Relaxed structures from a DFT study of F on O's site in amorphous Ga-Zn oxide (Ga:Zn = 5:1)

They can include metastable forms and reference structures, such as a clean host or a free molecule. Learned potentials proposed many of the starting structures, and made any amorphous part.

A periodic cell (FGa60O101Zn12, charge +1), relaxed in r2SCAN:
174
Lattice="12.8622 0 0 0 12.8622 0 0 0 12.8622" pbc="T T T"
Ga 4.38 1.603 0.06
O 12.256 6.556 0.083
O 9.595 8.337 0.121
O 2.629 2.175 0.173
O 10.524 1.169 0.316
O 2.117 5.7 0.365
O 7.764 1.13 0.524
O 6.694 8.347 0.452
Ga 2.526 9.901 0.496
O 8.009 5.616 0.561
O 4.99 5.99 0.682
O 1.092 8.729 0.798
Ga 8.198 7.359 0.938
O 0.464 0.253 1.036
O 3.852 8.71 1.01
Ga 9.876 10.002 1.002
O 5.722 11.111 1.023
O 10.528 4.653 1.321
O 2.833 11.533 1.286
O 0.378 3.904 1.485
Ga 3.498 5.524 1.58
Ga 12.207 5.455 1.62
Ga 11.617 0.548 1.651
Ga 6.643 9.72 1.753
O 4.619 1.054 1.862
O 8.333 10.475 1.888
Ga 7.451 1.735 2.209
Zn 12.738 8.494 2.261
O 10.969 9.329 2.33
Zn 4.551 12.005 2.267
O 3.338 3.824 2.403
O 10.753 12.022 2.38
Ga 1.627 12.45 2.392
Ga 10.371 3.243 2.467
O 6.25 3.105 2.589
Ga 1.567 3.179 2.643
O 8.412 7.776 2.701
O 8.651 3.015 2.892
O 12.662 6.624 2.949
Zn 4.011 8.325 2.947
O 0.561 11.007 2.868
O 11.471 1.871 2.963
Ga 4.566 2.527 2.952
O 3.238 6.524 3.103
O 1.79 1.452 3.182
O 5.866 8.876 3.197
Zn 8.97 11.843 3.172
O 7.61 0.306 3.353
O 6.18 5.875 3.417
Ga 7.372 4.332 3.634
Ga 11.684 10.847 3.582
Ga 9.551 8.784 3.837
F 11.061 4.204 3.968
Ga 6.943 7.518 3.988
O 5.277 11.73 4.104
O 2.553 12.06 4.08
O 1.269 4.217 4.223
O 12.841 9.128 4.243
O 3.178 9.489 4.235
Ga 1.516 10.246 4.364
O 9.977 10.548 4.367
O 8.54 5.442 4.466
Ga 2.312 5.763 4.472
Ga 2.729 0.881 4.734
O 4.228 1.957 4.728
Zn 11.293 1.223 4.84
Ga 12.469 7.373 4.825
O 10.605 7.592 4.762
Ga 6.715 12.561 4.845
O 12.112 12.291 4.975
O 6.177 3.929 5.121
Ga 5.294 5.527 5.051
O 8.08 8.547 5.061
Ga 12.565 4.155 5.152
Ga 4.362 10.55 5.173
Ga 10 5.944 5.274
O 1.382 7.011 5.364
O 9.655 0.666 5.644
O 3.586 5.152 5.681
O 5.71 7.156 5.676
O 11.927 5.7 5.758
O 7.793 11.425 5.803
O 12.371 2.594 6.028
Zn 9.868 11.637 6.05
Ga 5.518 2.553 6.079
O 6.564 1.021 6.156
Ga 7.32 9.707 6.233
O 1.212 10.605 6.237
O 1.705 0.903 6.255
O 5.498 9.624 6.325
Ga 0.496 12.333 6.305
O 3.737 11.493 6.684
Ga 8.372 1.326 6.761
O 8.108 3.1 6.879
O 3.03 8.598 7.003
O 9.852 5.772 7.129
Ga 1.479 7.598 7.143
Ga 4.794 7.942 7.101
O 12.48 7.958 7.069
Ga 0.928 2.296 7.198
O 10.623 10.285 7.178
O 4.774 3.299 7.593
Ga 3.465 4.897 7.555
Zn 12.449 10.05 7.634
Ga 2.524 10.285 7.665
O 2.076 3.617 7.832
Ga 9.085 4.241 7.799
Ga 11.296 6.764 7.831
O 7.84 9.133 7.919
O 12.777 12.154 8.001
O 4.719 6.186 8.138
Ga 4.901 11.718 8.134
O 2.025 6.209 8.203
O 8.834 0.486 8.358
Ga 9.568 9.495 8.39
O 4.527 0.514 8.741
O 1.124 9.427 8.72
O 6.534 11.23 8.744
O 0.63 1.803 8.939
O 10.246 3.236 8.852
O 10.088 7.784 8.928
O 5.065 8.601 8.885
Ga 4.875 2.256 9.132
O 8.137 5.25 9.067
O 12.167 5.78 9.117
O 3.516 10.857 9.191
Ga 6.644 9.467 9.442
Ga 9.83 1.546 9.456
Ga 0.096 0.032 9.687
Ga 1.848 3.005 9.676
Ga 1.052 6.052 9.738
Zn 8.014 12.11 9.655
Ga 5.335 6.854 9.83
Ga 8.718 6.869 9.809
O 6.554 2.494 9.869
O 9.433 10.594 9.862
Zn 11.183 4.504 10.04
Ga 7.005 4.263 10.097
O 7.169 7.753 10.174
Zn 3.414 0.113 10.31
O 11.322 0.83 10.326
O 3.446 2.401 10.267
Ga 3.93 9.477 10.454
O 12.553 11.154 10.481
O 1.371 4.498 10.633
Ga 0.714 9.488 10.56
O 5.725 5.321 10.776
O 1.601 0.067 10.879
O 1.137 7.516 10.859
O 8.846 1.295 11.025
O 5.576 10.113 11.045
Ga 10.882 10.624 10.983
O 9.853 6.208 11.213
O 4.26 7.704 11.154
O 11.741 8.952 11.237
O 2.367 9.888 11.482
O 7.598 11.993 11.574
O 10.742 3.724 11.664
O 7.976 3.835 11.662
O 4.684 0.111 11.838
Ga 11.376 2.03 11.793
Ga 7.26 2.091 11.756
O 0.282 2.357 11.877
Ga 10.948 7.509 12.011
Ga 5.906 11.585 12.121
Ga 1.355 0.987 12.436
Ga 9.029 0.023 12.462
Ga 9.407 4.753 12.508
O 5.71 2.806 12.567
Zn 1.411 3.901 12.551
O 10.173 11.309 12.564
Ga 1.187 7.169 12.668
Zn 6.235 4.742 12.762
Ga 5.011 7.707 12.841

A periodic cell (FGa60O101Zn12, charge +1), relaxed in HSE06:
174
Lattice="12.8622 0 0 0 12.8622 0 0 0 12.8622" pbc="T T T"
Ga 4.363 1.63 0.06
O 2.61 2.172 0.149
O 12.273 6.554 0.095
O 9.607 8.326 0.154
O 10.469 1.097 0.269
O 2.181 5.75 0.312
O 7.622 0.985 0.45
O 7.983 5.668 0.528
O 6.698 8.377 0.453
Ga 2.496 9.93 0.463
O 5.03 6.042 0.726
O 1.086 8.75 0.77
Ga 8.193 7.382 0.96
O 3.847 8.765 0.985
Ga 9.864 9.997 1.008
O 5.697 11.144 0.99
O 0.368 0.383 1.157
O 2.75 11.563 1.272
O 10.512 4.763 1.383
O 0.473 3.977 1.462
Ga 3.509 5.543 1.554
Ga 11.474 0.702 1.735
Ga 12.217 5.459 1.664
Ga 6.627 9.768 1.708
O 4.577 1.044 1.847
O 8.324 10.465 1.9
Ga 7.339 1.679 2.104
Zn 4.49 12.002 2.233
O 8.464 3.135 2.305
O 3.368 3.836 2.349
Zn 12.747 8.556 2.255
O 10.96 9.356 2.344
O 10.738 12.072 2.414
Ga 1.556 12.471 2.413
Ga 1.601 3.237 2.648
O 8.422 7.753 2.737
O 6.179 2.954 2.818
Ga 10.16 3.544 2.758
O 12.748 6.697 2.913
Zn 3.964 8.38 2.915
O 0.536 10.988 2.882
O 11.128 1.966 3.049
Ga 4.465 2.473 2.975
O 3.349 6.526 3.106
O 1.812 1.512 3.201
O 5.841 8.915 3.151
Zn 8.96 11.84 3.178
O 7.631 0.343 3.344
Ga 7.427 4.197 3.59
F 11.754 4.316 3.597
O 6.513 5.848 3.591
Ga 11.66 10.892 3.58
Ga 9.582 8.764 3.85
Ga 6.908 7.651 3.987
O 5.242 11.764 4.087
O 2.491 12.094 4.081
O 9.238 4.532 4.226
O 3.159 9.531 4.227
O 1.476 4.208 4.29
O 12.828 9.113 4.275
Ga 1.483 10.249 4.382
O 9.987 10.528 4.381
Ga 2.452 5.788 4.497
O 10.584 7.443 4.667
Ga 2.692 0.901 4.761
O 4.189 1.982 4.777
Ga 12.496 7.332 4.769
Ga 6.698 12.586 4.805
Zn 11.248 1.257 4.876
O 12.107 12.331 4.981
O 8.095 8.564 5.08
O 6.36 3.942 5.237
Ga 12.755 4.154 5.171
Ga 5.466 5.515 5.158
Ga 10.111 5.77 5.205
Ga 4.344 10.586 5.171
O 1.401 6.952 5.367
O 9.632 0.666 5.695
O 3.72 5.168 5.698
O 11.96 5.636 5.746
O 5.723 7.206 5.66
O 7.774 11.434 5.748
O 12.413 2.617 6.034
O 6.546 1.014 6.143
Ga 5.531 2.561 6.074
Zn 9.854 11.632 6.054
Ga 7.306 9.739 6.236
O 1.189 10.617 6.244
O 1.691 0.892 6.286
O 5.487 9.631 6.285
Ga 0.468 12.341 6.327
O 3.717 11.487 6.692
Ga 8.335 1.289 6.8
O 8.055 3.038 7.049
O 9.811 5.713 7.031
O 12.459 7.906 7.033
O 3.009 8.585 6.984
Ga 1.46 7.575 7.135
Ga 4.78 7.965 7.093
Ga 0.934 2.283 7.231
O 10.61 10.265 7.171
O 4.781 3.294 7.595
Ga 3.487 4.894 7.56
Zn 12.435 10.032 7.609
Ga 2.5 10.264 7.656
O 2.088 3.619 7.832
Ga 9.097 4.212 7.83
Ga 11.265 6.717 7.784
O 7.825 9.168 7.912
O 12.766 12.156 8.023
O 4.732 6.199 8.128
O 2.021 6.2 8.203
Ga 4.846 11.729 8.165
O 8.844 0.451 8.375
Ga 9.564 9.459 8.376
O 1.094 9.392 8.694
O 6.495 11.234 8.715
O 4.478 0.52 8.77
O 10.259 3.23 8.886
O 10.051 7.73 8.863
O 5.059 8.603 8.87
O 0.655 1.792 8.964
Ga 4.872 2.257 9.134
O 8.167 5.243 9.09
O 12.133 5.756 9.092
O 3.478 10.826 9.173
Ga 6.624 9.479 9.43
Ga 9.813 1.538 9.468
Zn 8.018 12.06 9.624
Ga 0.076 0.021 9.718
Ga 1.846 3.022 9.679
Ga 1.015 6.046 9.719
Ga 5.351 6.864 9.822
Ga 8.721 6.863 9.843
O 9.448 10.546 9.845
O 6.517 2.508 9.92
Ga 7.032 4.261 10.12
Zn 11.133 4.533 10.102
O 7.17 7.763 10.147
O 11.31 0.841 10.329
O 3.443 2.426 10.267
Zn 3.362 0.206 10.362
Ga 3.917 9.479 10.447
Ga 0.694 9.463 10.539
O 12.54 11.126 10.482
O 1.346 4.502 10.624
O 5.745 5.332 10.762
O 1.118 7.504 10.842
O 1.553 0.076 10.949
O 8.805 1.286 11.015
O 5.552 10.137 11.023
Ga 10.873 10.586 10.988
O 4.286 7.717 11.149
O 9.858 6.208 11.229
O 11.723 8.917 11.22
O 2.349 9.874 11.457
O 7.617 11.899 11.528
O 10.71 3.725 11.719
O 7.973 3.831 11.694
O 4.704 0.156 11.826
Ga 11.332 2.026 11.813
Ga 7.237 2.099 11.775
O 0.231 2.37 11.914
Ga 10.954 7.489 12.043
Ga 5.91 11.617 12.087
Ga 9.001 12.848 12.421
Ga 1.28 1.008 12.503
Zn 1.414 3.918 12.54
Ga 9.401 4.736 12.607
O 10.15 11.268 12.555
O 5.715 2.834 12.655
Zn 6.238 4.782 12.745
Ga 1.179 7.178 12.658
Ga 5.011 7.738 12.841

A periodic cell (FGa60O101Zn12, charge -1), relaxed in r2SCAN:
174
Lattice="12.8622 0 0 0 12.8622 0 0 0 12.8622" pbc="T T T"
O 12.282 6.522 0.017
Ga 4.386 1.579 0.092
O 9.619 8.338 0.09
O 10.614 1.08 0.205
O 2.632 2.143 0.165
O 2.174 5.716 0.335
O 6.702 8.345 0.425
Ga 2.542 9.882 0.493
O 7.89 1.206 0.596
O 8.025 5.613 0.581
O 5.006 5.969 0.647
O 1.085 8.731 0.754
Ga 8.219 7.365 0.898
O 0.456 0.251 1.01
O 3.838 8.66 1.02
Ga 9.883 10.011 0.999
O 5.688 11.04 1.05
O 2.824 11.519 1.268
O 0.465 3.877 1.384
O 10.551 4.632 1.353
Ga 11.598 0.568 1.65
Ga 12.241 5.393 1.55
Ga 3.532 5.5 1.584
Ga 6.666 9.673 1.79
O 8.324 10.519 1.842
O 4.621 1.029 1.866
Zn 12.741 8.485 2.221
Ga 7.659 1.852 2.289
O 10.975 9.316 2.315
Zn 4.538 11.995 2.283
O 10.764 11.962 2.294
O 3.406 3.783 2.353
Ga 1.636 12.469 2.379
O 6.329 3.103 2.621
Ga 1.624 3.159 2.599
O 8.405 7.869 2.64
Ga 10.569 3.527 2.932
O 12.69 6.61 2.851
O 0.576 11.027 2.886
O 11.327 1.785 2.98
Ga 4.65 2.492 2.989
O 8.75 3.203 3.013
Zn 4.048 8.259 2.975
O 3.24 6.468 3.129
Zn 8.991 11.857 3.135
O 1.754 1.423 3.151
O 5.894 8.795 3.208
O 7.707 0.377 3.394
O 6.098 5.861 3.352
Ga 7.392 4.425 3.63
Ga 11.69 10.847 3.558
Ga 9.563 8.791 3.83
Ga 7.039 7.422 4.012
O 1.214 4.174 4.143
O 5.354 11.699 4.084
O 2.625 12.06 4.051
O 12.859 9.083 4.199
O 3.201 9.483 4.214
Ga 1.525 10.211 4.343
O 9.98 10.565 4.342
O 8.402 5.776 4.423
Ga 2.236 5.675 4.457
Ga 2.784 0.911 4.695
O 4.256 1.958 4.695
Ga 12.225 4.052 4.678
Ga 12.435 7.281 4.714
O 10.593 7.595 4.737
Ga 6.732 12.616 4.834
Zn 11.311 1.25 4.883
Ga 5.217 5.535 4.979
O 8.084 8.601 5.038
O 12.069 12.256 4.993
Ga 4.365 10.574 5.149
O 6.261 4.025 5.17
Ga 9.958 5.923 5.321
O 1.346 6.982 5.316
O 11.855 5.615 5.55
O 9.689 0.691 5.747
O 3.554 5.146 5.678
O 5.713 7.127 5.663
F 9.755 3.837 5.828
O 7.804 11.467 5.81
O 12.401 2.627 5.891
Zn 9.922 11.642 6.029
O 1.711 0.913 6.201
O 6.591 1.024 6.181
Ga 7.315 9.745 6.202
O 1.226 10.602 6.202
O 5.494 9.622 6.303
Ga 0.521 12.348 6.265
Ga 6.053 2.799 6.457
O 3.745 11.488 6.682
Ga 8.367 1.223 6.85
O 3.016 8.576 6.981
Ga 0.918 2.377 7.066
Ga 1.468 7.552 7.08
Ga 4.794 7.938 7.073
O 12.486 7.944 7.094
O 9.806 5.955 7.191
O 10.621 10.27 7.18
O 7.79 2.95 7.319
Ga 9.128 4.219 7.607
Ga 3.474 4.891 7.553
Zn 12.46 10.051 7.612
Ga 2.528 10.27 7.647
O 4.858 3.385 7.729
O 2.131 3.585 7.812
Ga 11.265 6.847 7.898
O 7.832 9.148 7.892
O 12.791 12.126 7.958
O 4.706 6.211 8.127
Ga 4.899 11.736 8.134
O 2.005 6.188 8.172
O 8.863 0.408 8.42
Ga 9.544 9.525 8.398
O 1.134 9.456 8.714
O 6.534 11.242 8.749
O 4.537 0.521 8.771
O 0.615 1.801 8.82
O 10.209 3.226 8.776
O 5.061 8.609 8.867
O 8.193 5.199 9.02
O 10.091 7.855 9.03
O 12.132 5.802 9.146
Ga 4.85 2.262 9.214
O 3.523 10.852 9.18
Ga 6.643 9.463 9.413
Ga 9.824 1.559 9.458
Ga 0.094 0.045 9.622
Ga 1.804 2.968 9.633
Ga 1.037 6.046 9.714
Zn 7.982 12.115 9.733
Ga 5.359 6.833 9.813
Ga 8.716 6.827 9.782
O 9.402 10.601 9.881
O 6.531 2.448 9.961
Zn 11.06 4.525 9.996
Ga 7.076 4.206 10.056
O 7.169 7.733 10.127
Zn 3.407 0.088 10.322
O 11.34 0.855 10.27
O 3.386 2.366 10.292
Ga 3.948 9.463 10.433
O 12.54 11.157 10.445
Ga 0.726 9.499 10.547
O 1.428 4.502 10.588
O 5.787 5.287 10.725
O 1.581 0.051 10.84
O 1.166 7.518 10.827
O 8.845 1.292 11.023
O 5.591 10.11 11.037
Ga 10.883 10.607 10.967
O 4.292 7.69 11.14
O 9.844 6.178 11.21
O 11.765 8.948 11.233
O 2.391 9.88 11.471
O 10.751 3.71 11.641
O 7.562 12.059 11.646
O 7.995 3.831 11.682
Ga 11.433 2.037 11.753
Ga 7.28 2.085 11.813
O 0.343 2.36 11.762
O 4.661 0.077 11.864
Ga 10.959 7.487 11.972
Ga 5.887 11.556 12.164
Ga 1.351 0.972 12.409
Ga 9.071 0.04 12.476
Zn 1.493 3.894 12.495
O 10.15 11.279 12.529
O 5.717 2.784 12.605
Ga 9.443 4.706 12.585
Ga 1.208 7.159 12.638
Zn 6.26 4.733 12.726
Ga 5.018 7.695 12.84

A periodic cell (FGa60O101Zn12, charge -1), relaxed in HSE06:
174
Lattice="12.8622 0 0 0 12.8622 0 0 0 12.8622" pbc="T T T"
O 12.276 6.53 0.019
Ga 4.387 1.58 0.089
O 2.635 2.138 0.138
O 9.626 8.342 0.1
O 10.619 1.061 0.202
O 2.177 5.722 0.32
O 6.704 8.339 0.426
Ga 2.544 9.875 0.496
O 7.9 1.218 0.601
O 8.033 5.624 0.57
O 5 5.968 0.648
O 1.094 8.723 0.754
Ga 8.224 7.37 0.9
O 0.456 0.243 1.017
O 3.845 8.664 1.02
Ga 9.878 10.011 1.004
O 5.702 11.042 1.039
O 10.554 4.622 1.341
O 2.821 11.501 1.289
O 0.476 3.897 1.391
Ga 12.234 5.394 1.546
Ga 11.598 0.564 1.65
Ga 3.521 5.501 1.576
Ga 6.662 9.668 1.781
O 4.614 1.034 1.859
O 8.32 10.502 1.851
Zn 12.739 8.497 2.217
Ga 7.657 1.85 2.296
O 3.402 3.782 2.339
O 10.973 9.327 2.317
Zn 4.55 11.998 2.271
O 10.762 11.964 2.299
Ga 1.631 12.458 2.385
O 6.329 3.091 2.647
Ga 1.624 3.164 2.6
O 8.416 7.859 2.642
O 12.671 6.618 2.837
Ga 10.565 3.521 2.919
O 0.569 11.022 2.894
O 11.319 1.781 2.975
Ga 4.642 2.493 2.982
O 8.746 3.205 3.007
Zn 4.044 8.264 2.98
O 1.751 1.426 3.137
O 3.233 6.466 3.118
Zn 8.986 11.846 3.134
O 5.899 8.784 3.194
O 7.704 0.371 3.393
O 6.108 5.856 3.372
Ga 7.398 4.421 3.644
Ga 11.686 10.853 3.558
Ga 9.566 8.788 3.833
Ga 7.047 7.422 4.003
O 1.221 4.178 4.139
O 5.336 11.714 4.096
O 2.595 12.067 4.064
O 0.008 9.073 4.195
O 3.199 9.497 4.217
O 9.985 10.56 4.343
O 8.414 5.771 4.424
Ga 1.52 10.213 4.35
Ga 2.25 5.669 4.454
Ga 2.766 0.921 4.684
O 4.234 1.961 4.677
Ga 12.232 4.051 4.671
Ga 12.435 7.27 4.687
O 10.596 7.601 4.746
Ga 6.729 12.617 4.832
Zn 11.312 1.248 4.886
Ga 5.24 5.537 5.002
O 8.08 8.603 5.029
O 12.078 12.255 4.998
O 6.277 4.029 5.186
Ga 4.357 10.582 5.159
Ga 9.961 5.932 5.325
O 1.339 6.96 5.31
O 11.85 5.615 5.525
O 3.568 5.152 5.675
O 5.72 7.127 5.681
O 9.693 0.682 5.758
F 9.758 3.834 5.83
O 7.793 11.458 5.797
O 12.41 2.633 5.886
Zn 9.919 11.63 6.029
O 1.702 0.917 6.194
O 6.605 1.035 6.167
Ga 7.306 9.739 6.195
O 1.225 10.6 6.207
O 5.488 9.615 6.293
Ga 0.528 12.344 6.268
Ga 6.079 2.805 6.469
O 3.74 11.468 6.701
Ga 8.373 1.219 6.85
O 3.004 8.56 6.988
Ga 0.918 2.376 7.064
Ga 1.464 7.526 7.066
Ga 4.787 7.937 7.074
O 12.497 7.935 7.117
O 9.825 5.944 7.193
O 10.622 10.277 7.202
O 7.805 2.944 7.323
Ga 3.479 4.888 7.546
Ga 9.139 4.215 7.606
Zn 12.466 10.052 7.608
O 4.869 3.377 7.726
Ga 2.522 10.251 7.656
O 2.143 3.581 7.795
Ga 11.268 6.849 7.909
O 7.834 9.162 7.885
O 12.805 12.136 7.962
O 4.697 6.207 8.133
O 1.999 6.175 8.17
Ga 4.882 11.725 8.155
O 8.852 0.417 8.429
Ga 9.541 9.525 8.403
O 1.128 9.475 8.729
O 6.522 11.229 8.745
O 4.547 0.514 8.784
O 0.622 1.815 8.818
O 10.213 3.217 8.767
O 5.057 8.601 8.863
O 8.207 5.192 9.025
O 10.081 7.852 9.021
Ga 4.866 2.257 9.208
O 12.132 5.806 9.156
O 3.52 10.832 9.185
Ga 6.635 9.454 9.398
Ga 9.821 1.558 9.459
Ga 0.09 0.052 9.623
Ga 1.823 2.978 9.609
Ga 1.038 6.046 9.715
Zn 7.976 12.1 9.721
Ga 5.359 6.833 9.811
Ga 8.718 6.824 9.782
O 9.406 10.598 9.884
O 6.534 2.458 9.966
Zn 11.074 4.504 9.981
Ga 7.083 4.21 10.061
O 7.169 7.729 10.104
Zn 3.401 0.124 10.336
O 11.344 0.874 10.263
O 3.395 2.37 10.269
Ga 3.951 9.465 10.444
O 12.533 11.166 10.461
O 1.423 4.492 10.574
Ga 0.724 9.511 10.552
O 5.797 5.292 10.719
O 1.569 0.072 10.841
O 1.16 7.515 10.827
O 8.861 1.314 11.034
O 5.596 10.113 11.03
Ga 10.88 10.61 10.976
O 4.308 7.698 11.142
O 9.84 6.195 11.216
O 11.763 8.954 11.234
O 2.391 9.873 11.479
O 10.736 3.711 11.631
O 7.548 12.099 11.634
O 7.991 3.84 11.688
Ga 11.413 2.04 11.757
Ga 7.289 2.093 11.819
O 0.316 2.362 11.802
O 4.653 0.072 11.873
Ga 10.958 7.495 11.974
Ga 5.888 11.56 12.154
Ga 1.334 0.978 12.416
Ga 9.066 0.049 12.473
Zn 1.492 3.89 12.489
O 10.126 11.274 12.529
O 5.722 2.778 12.605
Ga 9.444 4.717 12.576
Ga 1.2 7.157 12.634
Zn 6.258 4.738 12.718
Ga 5.019 7.691 12.846
